Relaxed surfaces of TiSnMoO7 (P21/m)

Miller indices refer to the conventional cell with roughly a = 3.9 Å, b = 3.8 Å, c = 17.1 Å, beta = 95.7°. A slab's termination, or an adsorbate's site, needn't be the most stable one. Unless it was free, the lattice is the bulk crystal's, which may come from another functional.

A (001) slab (2 Mo, 14 O, 2 Sn and 2 Ti atoms), relaxed in r2SCAN+rVV10:
20
Lattice="3.7937 0 0 0 3.8955 0 0 0 30.8753" pbc="T T F"
O 0.948 1.805 7.345
Mo 0.948 1.573 9.001
O 0.948 3.737 9.167
O 2.845 1.827 9.528
O 0.948 1.903 11.183
Sn 2.845 1.936 11.759
O 2.845 3.882 12.277
O 2.845 1.945 13.861
Ti 2.845 3.81 14.266
O 0.948 0.012 14.648
O 2.845 3.883 16.227
Ti 0.948 0.086 16.609
O 0.948 1.951 17.014
O 0.948 0.013 18.598
Sn 0.948 1.959 19.116
O 2.845 1.992 19.693
O 0.948 2.069 21.347
O 2.845 0.159 21.709
Mo 2.845 2.323 21.874
O 2.845 2.09 23.53

A (001) slab (4 Mo, 28 O, 4 Sn and 4 Ti atoms), relaxed in r2SCAN+rVV10 with the first 22 atoms held:
40
Lattice="3.7937 0 0 0 3.8955 0 0 0 47.6346" pbc="T T F"
O 0.948 0.011 14.648
O 2.845 3.884 16.228
Ti 0.948 0.084 16.609
O 0.948 1.951 17.014
O 0.948 0.013 18.597
Sn 0.948 1.958 19.115
O 2.845 1.995 19.691
O 0.948 2.072 21.339
O 2.845 0.162 21.697
Mo 2.845 2.332 21.864
O 2.845 2.099 23.525
O 0.948 0.176 24.109
Mo 0.948 3.839 25.771
O 0.948 2.113 25.937
O 2.845 0.204 26.296
O 0.948 0.28 27.944
Sn 2.845 0.317 28.519
O 2.845 2.263 29.038
O 2.845 0.324 30.621
Ti 2.845 2.191 31.025
O 0.948 2.287 31.407
O 2.845 2.264 32.987
O 0.948 1.805 7.345
Mo 0.948 1.573 9.001
O 0.948 3.737 9.167
O 2.845 1.827 9.528
O 0.948 1.903 11.183
Sn 2.845 1.936 11.759
O 2.845 3.882 12.277
O 2.845 1.945 13.861
Ti 2.845 3.81 14.266
Ti 0.948 2.361 33.369
O 0.948 0.331 33.773
O 0.948 2.288 35.357
Sn 0.948 0.339 35.876
O 2.845 0.372 36.452
O 0.948 0.448 38.106
O 2.845 2.434 38.468
Mo 2.845 0.703 38.633
O 2.845 0.47 40.289
